Relaxed surfaces of LiW4P15Si9 (P-3m1)

Miller indices refer to the conventional cell with roughly a = 6.9 Å, c = 25.6 Å. A slab's termination, or an adsorbate's site, needn't be the most stable one. Unless it was free, the lattice is the bulk crystal's, which may come from another functional.

A (0001) slab (4 Li, 60 P, 36 Si and 16 W atoms), relaxed in r2SCAN+rVV10:
116
Lattice="6.8996 0 0 0 11.9504 0 0 0 40.9612" pbc="T T F"
Li 0 0.019 7.646
P 3.45 1.99 9.2
P 1.726 4.977 9.196
P 5.174 4.977 9.196
P 0 7.969 9.186
P 3.45 7.954 9.184
P 0 1.993 9.283
P 1.717 10.961 9.272
P 5.182 10.961 9.272
Si 3.45 3.988 10.235
Si 1.721 6.97 10.226
Si 5.179 6.97 10.226
Si 3.45 9.913 10.249
Si 1.751 1.013 10.289
Si 5.149 1.013 10.289
Si 0 4.028 10.259
Si 0 9.92 10.281
P 1.739 1.008 12.504
P 5.161 1.008 12.504
P 0 3.982 12.511
P 3.45 3.972 12.469
P 1.715 6.975 12.462
P 5.184 6.975 12.462
P 0 9.945 12.497
P 3.45 9.962 12.505
W 0 1.979 13.895
W 3.45 2.003 13.914
W 1.743 4.99 13.879
W 5.156 4.99 13.879
W 3.45 7.949 13.874
W 0 7.958 13.897
W 1.715 10.962 13.89
W 5.184 10.962 13.89
P 1.721 0.994 15.325
P 5.178 0.994 15.325
P 3.45 4 15.32
P 1.733 6.968 15.31
P 5.167 6.968 15.31
P 0 9.957 15.315
Si 0 3.994 15.366
Si 3.45 9.951 15.369
Si 1.728 0.999 17.566
Si 5.171 0.999 17.566
Si 3.45 3.981 17.561
Si 1.722 6.972 17.552
Si 5.178 6.972 17.552
Si 0 9.954 17.557
Si 0 3.985 17.67
Si 3.45 9.957 17.672
P 0 1.959 18.631
P 3.45 1.994 18.602
P 1.755 4.999 18.627
P 5.145 4.999 18.627
P 3.45 7.929 18.623
P 0 7.965 18.592
P 1.693 10.97 18.628
P 5.206 10.97 18.628
Li 3.45 5.983 20.478
Li 0 11.942 20.483
P 1.695 0.976 22.334
P 5.205 0.976 22.334
P 3.45 4.016 22.33
P 1.756 6.955 22.333
P 5.143 6.955 22.333
P 0 9.997 22.338
P 0 3.981 22.359
P 3.45 9.961 22.369
Si 3.45 1.99 23.292
Si 0 7.968 23.289
Si 0 1.994 23.4
Si 1.721 4.977 23.396
Si 5.178 4.977 23.396
Si 3.45 7.972 23.404
Si 1.728 10.953 23.409
Si 5.172 10.953 23.409
P 0 1.975 25.641
Si 3.45 1.982 25.595
P 1.729 4.981 25.636
P 5.171 4.981 25.636
Si 0 7.975 25.592
P 3.45 7.968 25.647
P 1.717 10.958 25.652
P 5.183 10.958 25.652
W 0 3.972 27.047
W 1.706 0.985 27.082
W 5.193 0.985 27.082
W 3.45 3.996 27.066
W 1.734 6.964 27.071
W 5.165 6.964 27.071
W 0 9.976 27.087
W 3.45 9.968 27.065
P 3.45 1.993 28.45
P 0 2.003 28.492
P 1.711 4.968 28.458
P 5.188 4.968 28.458
P 0 7.964 28.456
P 3.45 7.98 28.464
P 1.734 10.951 28.499
P 5.165 10.951 28.499
Si 3.45 1.947 30.703
Si 0 1.987 30.726
Si 1.699 4.962 30.672
Si 5.201 4.962 30.672
Si 0 8.013 30.712
Si 3.45 8.006 30.68
Si 1.729 10.956 30.735
Si 5.171 10.956 30.735
P 3.45 3.982 31.678
P 1.732 6.965 31.689
P 5.167 6.965 31.689
P 1.724 0.998 31.765
P 5.175 0.998 31.765
P 0 3.985 31.761
P 0 9.972 31.778
P 3.45 9.956 31.776
Li 3.45 5.956 33.316

A (11-21) slab (8 Li, 120 P, 72 Si and 32 W atoms), relaxed in r2SCAN+rVV10 with the first 86 atoms held:
232
Lattice="11.9504 0 0 5.9752 26.4472 0 0 0 28.4181" pbc="T T F"
P 4.987 0.723 11.904
P 10.962 0.726 11.878
P 9.994 13.938 11.89
P 3.983 13.97 11.894
Si 1.008 1.739 12.046
Si 6.983 1.744 12.004
Si 7.967 14.886 12.015
Si 13.945 14.998 12.029
P 1.004 3.942 12.329
P 6.979 3.946 12.301
Si 7.967 17.17 12.315
P 13.933 17.221 12.322
W 4.986 5.328 12.508
W 10.961 5.331 12.485
W 9.972 18.643 12.509
W 15.934 18.616 12.505
P 6.967 6.75 12.692
P 12.942 6.752 12.676
P 7.967 20.016 12.689
P 13.959 20.028 12.691
Si 6.973 8.975 12.974
Si 12.948 8.974 12.979
Si 13.966 22.23 12.981
Si 7.967 22.259 12.985
P 4.997 10.03 13.146
P 10.972 10.038 13.086
P 9.974 23.248 13.115
P 15.934 23.303 13.122
Li 11.95 25.097 13.358
P 1.992 0.444 13.594
P 7.952 0.499 13.601
P 6.953 13.709 13.63
P 12.929 13.717 13.569
Si 3.959 1.517 13.735
Si 9.959 1.488 13.731
Si 4.978 14.773 13.737
Si 10.953 14.772 13.742
P 3.967 3.719 14.025
P 9.959 3.731 14.026
P 4.984 16.995 14.04
P 10.959 16.997 14.024
W 1.992 5.131 14.211
W 7.954 5.104 14.207
W 6.964 18.416 14.23
W 12.94 18.419 14.207
P 3.992 6.526 14.394
Si 9.959 6.577 14.401
P 4.971 19.805 14.387
P 10.946 19.801 14.415
Si 3.98 8.749 14.687
Si 9.959 8.861 14.701
Si 10.942 22.003 14.712
Si 16.918 22.008 14.67
P 7.931 9.809 14.826
P 13.942 9.777 14.822
P 6.964 23.021 14.838
P 12.939 23.025 14.812
Li 5.975 11.649 15.068
P 4.987 0.276 15.298
P 10.962 0.273 15.324
P 4.019 13.488 15.31
P 9.959 13.52 15.314
Si 1.008 1.294 15.425
Si 13.942 14.436 15.435
Si 7.97 14.548 15.45
Si 6.983 1.289 15.466
P 1.004 3.496 15.721
P 6.979 3.492 15.749
Si 13.942 16.72 15.735
P 7.958 16.771 15.742
W 4.986 4.881 15.906
W 10.961 4.878 15.929
W 9.959 18.166 15.926
W 15.947 18.193 15.929
P 6.967 6.302 16.097
P 12.942 6.3 16.112
P 7.983 19.578 16.111
P 13.942 19.566 16.11
Si 6.973 8.524 16.399
Si 12.948 8.525 16.394
Si 7.991 21.781 16.401
Si 13.942 21.809 16.405
P 4.997 9.588 16.506
P 15.949 22.798 16.535
P 9.959 22.853 16.542
P 10.972 9.58 16.567
P 4.409 6.625 6.81
P 4.831 19.924 6.831
P 9.474 19.889 7.09
P 2.041 8.68 7.52
P 7.116 22.352 7.461
P 7.72 10.587 7.735
P 13.002 21.523 7.794
W 2.363 6.215 7.998
W 7.014 19.785 8.056
Si 5.134 21.682 8.11
P 4.842 1.266 8.189
P 10.838 1.284 8.233
Si 9.358 9.275 8.168
P 4.244 14.487 8.183
P 10.092 14.646 8.193
Si 8.965 6.966 8.29
Si 4.065 8.28 8.282
Si 10.761 21.264 8.295
Li 5.748 12.401 8.491
Si 14.355 15.425 8.834
Si 0.677 2.254 8.925
Si 6.56 2.314 8.947
P 12.869 4.424 8.884
Si 8.291 15.541 8.905
P 7.887 17.694 8.944
P 6.758 4.437 9.009
W 4.462 19.23 9.142
W 4.649 5.912 9.182
Si 14.401 17.69 9.237
P 10.159 23.341 9.211
P 6.914 7.165 9.259
P 14.121 20.283 9.348
P 16.039 23.375 9.313
W 10.821 5.769 9.354
P 4.829 10.157 9.37
P 10.922 10.364 9.405
W 9.853 19.176 9.367
Si 12.912 9.315 9.483
Si 6.962 9.42 9.455
Si 8.001 22.788 9.515
P 12.718 7.144 9.603
Si 13.984 22.49 9.592
Li 17.424 25.636 9.586
P 8.088 20.637 9.932
P 1.981 0.948 10.14
P 7.925 0.941 10.097
Si 4.058 1.886 10.122
P 6.988 14.183 10.096
P 12.956 14.231 10.134
Si 9.97 1.879 10.183
Si 4.929 15.144 10.162
Si 10.898 15.183 10.162
P 3.99 4.109 10.643
P 4.963 17.367 10.592
P 10.937 17.389 10.642
P 9.92 4.053 10.692
W 2.033 5.529 10.869
W 8.037 5.574 10.864
W 12.895 18.825 10.901
W 6.89 18.857 10.896
P 4.977 20.346 11.14
P 11.01 20.329 11.112
P 9.943 7.05 11.162
Si 3.935 7.122 11.178
Si 9.959 9.306 11.204
Si 10.942 22.55 11.186
Si 16.937 22.584 11.242
Si 3.931 9.416 11.276
P 7.911 10.224 11.349
P 13.819 10.287 11.325
P 12.988 23.469 11.343
P 6.993 23.625 11.388
Li 11.948 12.136 11.583
Li 5.981 24.644 16.687
P 6.961 13.246 17.039
P 13.944 26.308 17.002
P 1.954 0.059 17.098
P 12.94 13.183 17.104
Si 9.946 0.948 17.228
Si 4.008 0.981 17.205
Si 4.952 14.24 17.218
Si 10.937 14.222 17.209
P 5.118 16.491 17.245
P 3.916 3.226 17.303
P 9.931 3.202 17.316
P 10.945 16.492 17.352
W 2.017 4.708 17.554
W 8.002 4.692 17.573
W 6.927 18.017 17.558
W 12.827 18.033 17.617
P 9.951 6.136 17.781
Si 3.999 6.195 17.817
P 4.986 19.442 17.783
P 10.895 19.441 17.764
P 14.349 16.168 18.005
Si 9.986 8.355 18.236
Si 10.927 21.649 18.248
Si 4.059 8.456 18.302
P 7.944 9.318 18.283
P 13.897 9.306 18.323
Si 4.896 21.621 18.301
P 7.003 22.48 18.327
P 12.994 22.556 18.309
P 6.877 2.835 18.504
Si 0.951 1.04 18.841
Li 11.592 11.056 18.818
Si 7.967 14.159 18.8
Si 7.013 0.675 18.896
Si 13.919 14.166 18.897
W 5.136 4.31 19.043
W 15.883 17.626 18.999
P 10.879 0.107 19.126
P 0.837 3.206 19.075
P 10.045 13.38 19.124
Si 8.056 16.412 19.073
Li 9.53 24.36 19.105
P 4.809 0.223 19.188
P 4.104 13.489 19.204
W 10.556 4.346 19.267
W 10.255 17.667 19.314
P 12.7 5.786 19.41
Si 12.536 7.929 19.446
P 7.02 5.864 19.526
Si 6.633 8.028 19.531
P 8.11 18.952 19.517
P 13.944 19.121 19.51
Si 8.375 21.114 19.481
Si 14.255 21.281 19.638
Si 10.87 15.348 20.119
Si 4.842 15.498 20.084
W 13.251 16.841 20.082
Si 4.191 2.292 20.166
P 10.806 8.996 20.184
P 4.913 9.068 20.24
P 10.112 22.177 20.226
Si 9.88 1.865 20.305
P 16.084 22.211 20.259
W 7.934 3.748 20.366
P 1.946 1.997 20.662
P 7.006 15.089 20.661
P 12.827 14.52 20.826
P 7.887 1.206 20.942
P 5.532 3.645 21.347
P 15.452 16.828 21.254
P 11.249 17.339 21.419
P 10.124 3.655 21.565

A (0001) slab (4 Li, 60 P, 36 Si and 16 W atoms), relaxed in r2SCAN+rVV10:
116
Lattice="6.8996 0 0 0 11.9504 0 0 0 40.9612" pbc="T T F"
Li 0 11.934 7.629
P 3.45 4.019 9.166
P 1.744 6.963 9.178
P 5.156 6.963 9.178
P 1.701 0.981 9.259
P 5.199 0.981 9.259
P 0 3.983 9.259
P 0 9.978 9.268
P 3.45 9.959 9.273
Si 3.45 2.038 10.194
Si 0 7.925 10.204
Si 0 2.012 10.311
Si 1.739 4.992 10.254
Si 5.161 4.992 10.254
Si 3.45 7.941 10.262
Si 1.734 10.948 10.317
Si 5.166 10.948 10.317
P 0 1.981 12.547
Si 3.45 1.987 12.491
P 1.738 4.989 12.512
P 5.162 4.989 12.512
Si 0 7.972 12.497
P 3.45 7.954 12.518
P 1.717 10.957 12.552
P 5.183 10.957 12.552
W 0 3.994 13.929
W 3.45 9.949 13.946
W 1.716 0.989 13.976
W 5.184 0.989 13.976
W 3.45 4 13.961
W 1.744 6.962 13.965
W 5.156 6.962 13.965
W 0 9.974 13.98
P 0 2.02 15.363
P 3.45 1.999 15.356
P 1.711 4.971 15.358
P 5.188 4.971 15.358
P 0 7.96 15.35
P 3.45 7.977 15.369
P 1.744 10.944 15.374
P 5.156 10.944 15.374
Si 0 2.019 17.585
Si 3.45 1.994 17.618
Si 1.704 4.969 17.581
Si 5.196 4.969 17.581
Si 0 7.966 17.614
Si 3.45 7.991 17.59
Si 1.747 10.942 17.595
Si 5.153 10.942 17.595
P 1.711 0.991 18.614
P 5.189 0.991 18.614
P 3.45 4.002 18.61
P 1.737 6.962 18.613
P 5.163 6.962 18.613
P 0 9.971 18.617
P 0 3.987 18.665
P 3.45 9.957 18.677
Li 0 0.004 20.483
Li 3.45 5.971 20.478
P 3.45 1.988 22.296
P 1.739 4.984 22.347
P 5.16 4.984 22.347
P 0 7.969 22.285
P 3.45 7.954 22.344
P 1.713 10.963 22.348
P 5.187 10.963 22.348
P 0 1.973 22.351
Si 0 3.981 23.343
Si 3.45 9.959 23.348
Si 1.746 1.007 23.38
Si 5.154 1.007 23.38
Si 3.45 3.956 23.376
Si 1.703 6.984 23.367
Si 5.197 6.984 23.367
Si 0 9.935 23.371
P 1.738 1.004 25.603
P 5.161 1.004 25.603
P 0 3.976 25.605
P 3.45 3.956 25.598
P 1.706 6.982 25.587
P 5.194 6.982 25.587
P 0 9.949 25.592
P 3.45 9.966 25.611
W 0 1.975 27
W 3.45 1.981 27.032
W 1.734 4.986 26.985
W 5.166 4.986 26.985
W 0 7.977 27.015
W 3.45 7.951 26.981
W 1.706 10.964 26.997
W 5.194 10.964 26.997
P 1.712 0.986 28.449
P 5.188 0.986 28.449
P 3.45 3.995 28.414
P 1.733 6.969 28.41
P 5.167 6.969 28.41
P 0 9.971 28.444
Si 0 3.988 28.47
Si 3.45 9.954 28.464
Si 1.716 6.978 30.644
Si 5.184 6.978 30.644
Si 1.711 0.984 30.707
Si 5.189 0.984 30.707
Si 3.45 3.963 30.651
Si 0 9.985 30.699
Si 0 3.937 30.767
Si 3.45 10.001 30.758
P 3.45 1.992 31.702
P 1.749 4.994 31.702
P 5.15 4.994 31.702
P 3.45 7.948 31.693
P 0 7.966 31.688
P 0 1.956 31.795
P 1.706 10.963 31.783
P 5.194 10.963 31.783
Li 3.45 5.991 33.332

A (0001) slab (2 Li, 30 P, 18 Si and 8 W atoms), relaxed in r2SCAN+rVV10 with the first 37 atoms held:
58
Lattice="6.8996 0 0 -3.4498 5.9752 0 0 0 39.1516" pbc="T T F"
P 1.739 1.004 12.483
P 5.16 1.004 12.483
P 0 3.983 12.495
P 3.45 3.967 12.483
W 0 1.978 13.88
W 3.45 1.992 13.907
W -1.736 4.986 13.88
W 1.736 4.986 13.88
P 1.717 0.991 15.314
P 5.182 0.991 15.314
P 3.45 3.992 15.314
Si 0 3.983 15.365
Si 1.728 0.997 17.556
Si 5.172 0.997 17.556
Si 3.45 3.98 17.556
Si 0 3.983 17.669
P 0 1.956 18.626
P 3.45 1.992 18.593
P -1.756 4.997 18.626
P 1.756 4.997 18.626
Li 0 0 20.481
P 1.694 0.978 22.336
P 5.205 0.978 22.336
P 3.45 4.019 22.336
P 0 3.983 22.368
Si 3.45 1.992 23.292
Si 0 1.995 23.405
Si -1.722 4.978 23.405
Si 1.722 4.978 23.405
P 0 1.983 25.647
Si 3.45 1.992 25.596
P -1.733 4.984 25.647
P 1.733 4.984 25.647
W 1.713 0.989 27.081
W 5.186 0.989 27.081
W 0 3.983 27.054
W 3.45 3.997 27.081
Li 0 0 7.688
P 3.45 1.992 9.185
P 0 1.976 9.254
P -1.738 4.987 9.254
P 1.738 4.987 9.254
Si 0 3.983 10.238
Si 1.752 1.012 10.267
Si 5.147 1.012 10.267
Si 3.45 3.952 10.267
P 0 2.004 28.499
P 3.45 1.992 28.47
P -1.714 4.973 28.499
P 1.714 4.973 28.499
Si 0 1.997 30.746
Si 3.45 1.992 30.724
Si -1.72 4.976 30.746
Si 1.72 4.976 30.746
P 1.728 0.998 31.75
P 5.171 0.998 31.75
P 0 3.983 31.773
P 3.45 3.98 31.75

A (11-22) slab (8 Li, 120 P, 72 Si and 32 W atoms), relaxed in r2SCAN+rVV10 with the first 80 atoms held:
232
Lattice="11.9504 0 0 0 27.1138 0 0 0 28.1011" pbc="T T F"
P 1.956 9.129 11.907
P 7.967 9.098 11.899
P 3.999 22.676 11.904
P 9.959 22.73 11.919
P 1.004 2.746 12.026
P 6.979 2.754 11.998
P 4.984 16.36 12.018
P 10.959 16.357 12.033
W 4.986 4.098 12.379
W 10.961 4.104 12.356
Li 0 10.923 12.379
W 0.989 17.743 12.402
W 6.964 17.749 12.379
Li 5.975 24.48 12.379
P 0.991 5.49 12.725
P 6.967 5.486 12.74
P 10.946 19.1 12.732
P 4.971 19.093 12.76
P 1.992 26.23 12.839
P 3.983 12.749 12.859
P 9.994 12.717 12.851
P 7.952 26.284 12.854
Si 9.959 0.134 13.107
Si 3.959 0.163 13.115
Si 7.967 13.642 13.094
Si 1.995 13.751 13.123
Si 0.997 7.656 13.306
Si 6.973 7.657 13.3
Si 4.967 21.24 13.332
Si 10.942 21.25 13.291
P 10.972 8.698 13.545
P 4.997 8.683 13.605
P 0.988 22.234 13.585
P 6.964 22.241 13.56
P 3.967 2.311 13.68
P 9.959 2.323 13.683
P 1.983 15.92 13.694
Si 7.967 15.87 13.681
W 1.992 3.688 14.042
W 7.954 3.662 14.036
W 3.983 17.28 14.052
W 9.972 17.307 14.059
P 3.992 5.049 14.401
Si 9.959 5.098 14.413
P 7.967 18.646 14.411
P 2.008 18.658 14.414
P 0.978 12.286 14.489
P 6.953 12.27 14.549
P 4.987 25.848 14.509
P 10.962 25.842 14.534
Si 4.978 13.313 14.789
Si 10.953 13.312 14.794
Si 1.008 26.843 14.763
Si 6.983 26.832 14.803
Si 3.98 7.218 14.971
Si 9.959 7.326 15
Si 2.016 20.806 14.979
Si 7.967 20.834 14.987
P 1.992 8.22 15.235
P 7.931 8.252 15.243
P 9.974 21.799 15.241
P 1.004 1.876 15.334
P 3.983 21.852 15.255
P 6.979 1.869 15.362
P 4.984 15.479 15.369
P 10.959 15.483 15.354
W 4.986 3.226 15.692
W 10.961 3.22 15.715
Li 5.975 10.045 15.715
W 0.989 16.871 15.716
W 6.964 16.865 15.738
Li 0 23.602 15.715
P 0.991 4.608 16.076
P 6.967 4.612 16.061
P 4.971 18.222 16.068
P 10.946 18.215 16.096
P 4.019 11.839 16.187
P 9.959 11.871 16.196
P 1.977 25.406 16.19
P 7.967 25.352 16.176
P 4.399 6.127 6.893
P 1.66 19.735 6.919
P 7.649 19.711 7.176
P 4.838 0.619 7.565
P 10.804 0.592 7.631
P 1.106 14.067 7.551
P 7.107 14.304 7.607
P 3.963 21.818 7.845
P 2.069 8.06 7.896
W 2.368 5.548 8.025
W 3.706 19.269 8.075
P 9.949 22.41 8.087
P 7.772 9.839 8.278
Si 0.66 1.461 8.43
Si 6.554 1.572 8.434
Si 8.973 6.223 8.352
Si 5.326 15.137 8.44
Si 11.447 15.141 8.487
Si 1.945 21.257 8.507
Li 10.042 25.181 8.535
Si 4.098 7.571 8.593
Si 9.428 8.506 8.571
Si 8.08 21.324 8.586
P 0.915 3.636 8.661
P 5.002 17.301 8.738
P 6.765 3.664 8.789
Li 6.537 11.988 8.76
P 11.302 17.251 8.835
W 4.663 5.106 9.148
W 7.036 18.735 9.163
W 1.35 18.797 9.213
W 10.836 4.945 9.3
P 1.996 0.019 9.434
P 7.944 0.071 9.397
P 6.937 6.352 9.396
P 4.042 13.629 9.42
P 9.978 13.704 9.396
Si 4.028 1.022 9.548
Si 1.943 14.504 9.524
Si 9.982 0.996 9.635
Si 7.959 14.675 9.63
P 0.782 6.277 9.732
P 11.223 19.859 9.664
P 5.131 19.938 9.841
P 7.018 22.922 9.842
Si 1.01 8.444 9.94
Si 6.983 8.57 9.904
P 4.86 9.343 9.87
Si 4.93 22.108 9.923
P 1.071 22.906 9.853
P 10.954 9.474 9.954
Si 10.947 22.027 10.007
Si 1.955 16.667 10.348
P 3.989 3.141 10.365
P 9.925 3.079 10.41
P 7.969 16.803 10.356
W 2.031 4.507 10.78
W 8.033 4.555 10.777
W 3.941 18.148 10.83
W 9.974 18.136 10.769
P 6.996 13.224 11.105
P 10.936 26.706 11.149
P 1.009 13.186 11.174
P 8.06 19.583 11.171
P 4.956 26.758 11.161
Si 3.945 6.037 11.281
P 9.948 5.965 11.257
P 2.067 19.604 11.31
Si 1.005 0.56 11.404
Si 6.977 0.588 11.379
Si 4.989 14.169 11.418
Si 10.948 14.175 11.389
Si 9.986 8.186 11.588
Si 3.999 8.293 11.647
Si 1.961 21.825 11.623
Si 7.954 21.78 11.601
Si 1.937 12.642 16.491
Si 7.954 12.789 16.483
Si 4.028 26.279 16.505
Si 9.959 26.299 16.483
Si 1.011 6.794 16.694
Si 6.964 6.8 16.669
Si 4.95 20.387 16.692
Si 10.946 20.383 16.698
P 9.939 1.379 16.83
P 7.965 14.985 16.824
P 4.97 7.789 16.919
Si 2.079 14.908 16.929
P 1.005 21.343 16.923
P 6.97 21.352 16.942
P 3.923 1.401 16.957
P 10.959 7.796 16.971
W 8.05 2.855 17.245
W 9.857 16.456 17.241
W 2.006 2.83 17.322
W 3.949 16.474 17.332
Si 3.998 4.264 17.739
P 9.986 4.259 17.712
P 1.979 17.845 17.734
P 7.945 17.864 17.77
Si 5.088 12.555 17.988
Si 0.9 26.083 18.003
P 7.105 11.653 18.228
Si 10.878 12.497 18.188
P 10.829 25.178 18.25
Si 7.042 25.984 18.162
P 6.919 1.054 18.259
P 10.988 14.684 18.313
P 1.055 11.727 18.393
P 4.903 25.261 18.374
Si 4.09 6.42 18.543
Si 9.997 6.388 18.469
P 5.143 14.688 18.524
Si 1.893 19.954 18.518
Si 7.925 19.991 18.496
P 0.83 1.098 18.554
P 7.956 7.339 18.64
P 1.998 7.267 18.692
P 3.963 20.827 18.683
P 9.967 20.965 18.655
W 5.029 2.296 18.941
W 10.576 2.258 18.914
W 7.312 15.862 18.903
W 0.939 15.983 18.903
Li 0.123 9.006 19.208
Si 2.02 13.701 19.2
P 0.786 3.659 19.344
Li 5.828 22.521 19.264
Si 4.027 0.021 19.418
P 7.055 3.734 19.352
P 5.192 17.257 19.351
P 10.817 17.316 19.385
Si 0.602 5.771 19.59
Si 6.607 5.9 19.645
Si 5.38 19.359 19.607
Si 11.262 19.456 19.644
Si 10.002 26.837 19.665
Si 7.809 13.259 19.799
P 4.113 13.216 19.895
P 1.865 26.724 19.912
W 8.28 1.753 20.054
W 9.549 15.325 20.086
P 9.897 12.824 20.304
P 7.975 26.29 20.273
P 10.899 6.884 20.426
P 7.026 20.501 20.447
P 1.076 20.249 20.527
P 4.918 6.799 20.554
P 1.534 15.104 20.9
P 4.522 1.461 21.017
P 10.383 1.275 21.183
Si 7.436 14.934 21.312

A (11-22) slab (8 Li, 120 P, 72 Si and 32 W atoms), relaxed in r2SCAN+rVV10 with the first 82 atoms held:
232
Lattice="11.9504 0 0 0 27.1138 0 0 0 28.0756" pbc="T T F"
Si 3.983 8.204 11.654
P 1.956 9.129 11.898
P 7.967 9.098 11.889
P 3.999 22.676 11.895
P 9.959 22.73 11.909
P 1.004 2.746 12.016
P 6.979 2.754 11.989
P 4.984 16.36 12.009
P 10.959 16.357 12.024
W 10.961 4.104 12.347
W 4.986 4.098 12.369
Li 0 10.923 12.37
W 0.989 17.743 12.392
W 6.964 17.749 12.37
Li 5.975 24.48 12.37
P 0.991 5.49 12.716
P 6.967 5.486 12.731
P 10.946 19.1 12.723
P 9.994 12.717 12.842
P 4.971 19.093 12.75
P 1.992 26.23 12.83
P 7.952 26.284 12.844
P 3.983 12.749 12.85
Si 9.959 0.134 13.098
Si 3.959 0.163 13.105
Si 7.967 13.642 13.085
Si 1.995 13.751 13.114
Si 0.997 7.656 13.296
Si 6.973 7.657 13.291
Si 4.967 21.24 13.322
Si 10.942 21.25 13.282
P 10.972 8.698 13.536
P 4.997 8.683 13.595
P 0.988 22.234 13.576
P 6.964 22.241 13.551
P 3.967 2.311 13.671
P 9.959 2.323 13.674
P 1.983 15.92 13.684
Si 7.967 15.87 13.671
W 1.992 3.688 14.033
W 7.954 3.662 14.026
W 3.983 17.28 14.042
W 9.972 17.307 14.049
P 3.992 5.049 14.391
Si 9.959 5.098 14.404
P 7.967 18.646 14.402
P 2.008 18.658 14.405
P 0.978 12.286 14.48
P 6.953 12.27 14.54
P 4.987 25.848 14.5
P 10.962 25.842 14.525
Si 4.978 13.313 14.779
Si 10.953 13.312 14.785
Si 1.008 26.843 14.753
Si 6.983 26.832 14.794
Si 3.98 7.218 14.962
Si 9.959 7.326 14.99
Si 2.016 20.806 14.97
Si 7.967 20.834 14.978
P 1.992 8.22 15.226
P 7.931 8.252 15.234
P 9.974 21.799 15.231
P 3.983 21.852 15.245
P 1.004 1.876 15.325
P 10.959 15.483 15.345
P 6.979 1.869 15.353
P 4.984 15.479 15.36
W 4.986 3.226 15.683
W 10.961 3.22 15.706
Li 5.975 10.045 15.706
W 0.989 16.871 15.706
W 6.964 16.865 15.729
Li 0 23.602 15.706
P 0.991 4.608 16.067
P 6.967 4.612 16.052
P 4.971 18.222 16.059
P 10.946 18.215 16.087
P 4.019 11.839 16.178
P 9.959 11.871 16.186
P 1.977 25.406 16.181
P 7.967 25.352 16.166
Si 1.992 12.765 16.421
P 7.365 20.066 6.982
P 4.193 5.651 7.233
P 1.213 20.006 7.34
P 1.036 14.328 7.513
P 4.883 0.67 7.559
P 10.748 0.777 7.632
P 7.061 14.395 7.638
W 9.304 19.198 8.011
P 4.059 22.821 7.953
P 10.014 22.897 7.954
P 1.825 7.662 8.215
Si 9.691 8.724 8.218
P 7.74 9.766 8.185
Li 10.04 25.41 8.236
Si 11.191 15.06 8.359
Si 5.267 15.292 8.437
Si 8.259 21.578 8.361
Si 6.596 1.545 8.491
Si 0.616 1.587 8.48
Si 2.386 21.548 8.483
P 0.993 3.723 8.592
Li 6.678 11.964 8.59
P 10.538 17.179 8.578
P 5.021 17.497 8.575
P 7.088 3.625 8.716
W 3.005 18.979 8.663
Si 9.253 6.486 8.79
Si 3.924 7.213 8.979
W 0.349 18.669 9.09
W 5.093 5.008 9.161
W 7.217 18.691 9.25
W 10.87 4.76 9.346
P 1.965 0.065 9.394
P 7.094 6.406 9.401
P 3.982 13.743 9.36
P 7.926 27.103 9.42
Si 4.029 1.014 9.542
P 9.953 13.599 9.459
Si 1.925 14.709 9.515
P 5.073 19.921 9.638
Si 9.958 0.917 9.675
P 0.821 6.271 9.664
Si 7.935 14.602 9.654
P 10.643 20.136 9.71
P 4.771 9.198 9.794
Si 4.931 22.128 9.85
Si 6.976 8.627 9.866
Si 10.897 22.326 9.883
P 1.122 22.93 9.855
P 7.058 22.882 9.856
P 10.908 9.573 10.031
Si 0.857 8.433 10.098
Si 1.908 16.959 10.122
P 4.027 3.14 10.317
P 7.89 16.712 10.39
P 9.905 2.968 10.52
W 2.037 4.466 10.739
W 8.097 4.527 10.804
W 9.828 18.153 10.795
W 4.05 18.15 10.876
P 1.932 19.539 10.919
P 6.953 13.172 11.106
P 1.043 13.298 11.114
Si 3.91 5.991 11.185
P 9.964 6.01 11.23
P 4.94 26.746 11.153
P 10.957 26.655 11.161
P 7.954 19.614 11.27
Si 1.009 0.544 11.389
Si 6.959 0.571 11.386
Si 4.962 14.174 11.396
Si 10.959 14.174 11.418
Si 9.987 8.242 11.568
Si 1.957 21.772 11.575
Si 7.964 21.803 11.602
Si 7.939 12.726 16.507
Si 4.018 26.31 16.501
Si 9.961 26.279 16.474
Si 1.014 6.795 16.68
Si 6.966 6.795 16.658
Si 4.966 20.424 16.686
Si 10.967 20.398 16.689
P 9.971 1.355 16.806
P 7.962 14.958 16.846
Si 2.065 14.978 16.89
P 1.035 21.337 16.923
P 6.968 21.428 16.915
P 4.933 7.671 16.962
P 10.973 7.797 16.97
P 4.043 1.43 17.157
W 1.925 2.818 17.2
W 8.097 2.816 17.281
W 9.829 16.442 17.272
W 3.938 16.503 17.336
P 8.021 18.001 17.556
P 10.036 4.257 17.685
P 1.948 17.828 17.758
Si 4.067 4.01 17.954
P 7.018 11.396 18.045
Si 5.118 12.536 17.978
Si 10.95 12.342 18.21
P 4.853 25.153 18.221
P 10.868 25.2 18.22
Si 7.028 25.757 18.193
Si 1.045 25.954 18.226
P 1.204 11.77 18.282
P 7.283 0.833 18.365
P 0.902 1.047 18.438
Si 9.991 6.366 18.422
P 5.154 14.698 18.412
Si 7.968 20.052 18.4
Si 1.946 19.955 18.534
Si 4.05 6.26 18.561
P 7.973 7.37 18.616
P 1.994 7.226 18.715
P 10.832 14.562 18.674
W 7.055 16.208 18.73
P 4.01 20.904 18.682
P 9.999 20.98 18.656
W 10.709 2.278 18.826
W 0.882 15.961 18.915
W 5.626 2.299 18.985
Si 2.051 13.755 19.097
Si 8.673 14.483 19.285
W 2.971 1.99 19.412
P 10.838 17.344 19.359
P 0.954 3.472 19.501
P 7.388 3.79 19.498
Li 11.248 9.005 19.485
P 4.983 17.245 19.483
Si 0.708 5.676 19.639
Si 5.359 19.382 19.595
Si 11.329 19.424 19.585
Si 3.589 26.535 19.592
Si 6.735 5.909 19.717
Si 9.666 26.505 19.714
Li 7.885 22.673 19.839
P 10.186 11.203 19.891
Si 8.235 12.245 19.858
P 4.15 13.306 19.861
W 8.622 1.771 20.065
P 7.912 25.185 20.122
P 1.916 25.261 20.123
P 10.865 6.574 20.438
P 7.178 20.192 20.443
P 1.092 20.299 20.516
P 4.939 6.641 20.563
P 4.762 0.963 20.735
P 1.782 15.318 20.843
P 10.561 0.903 21.094
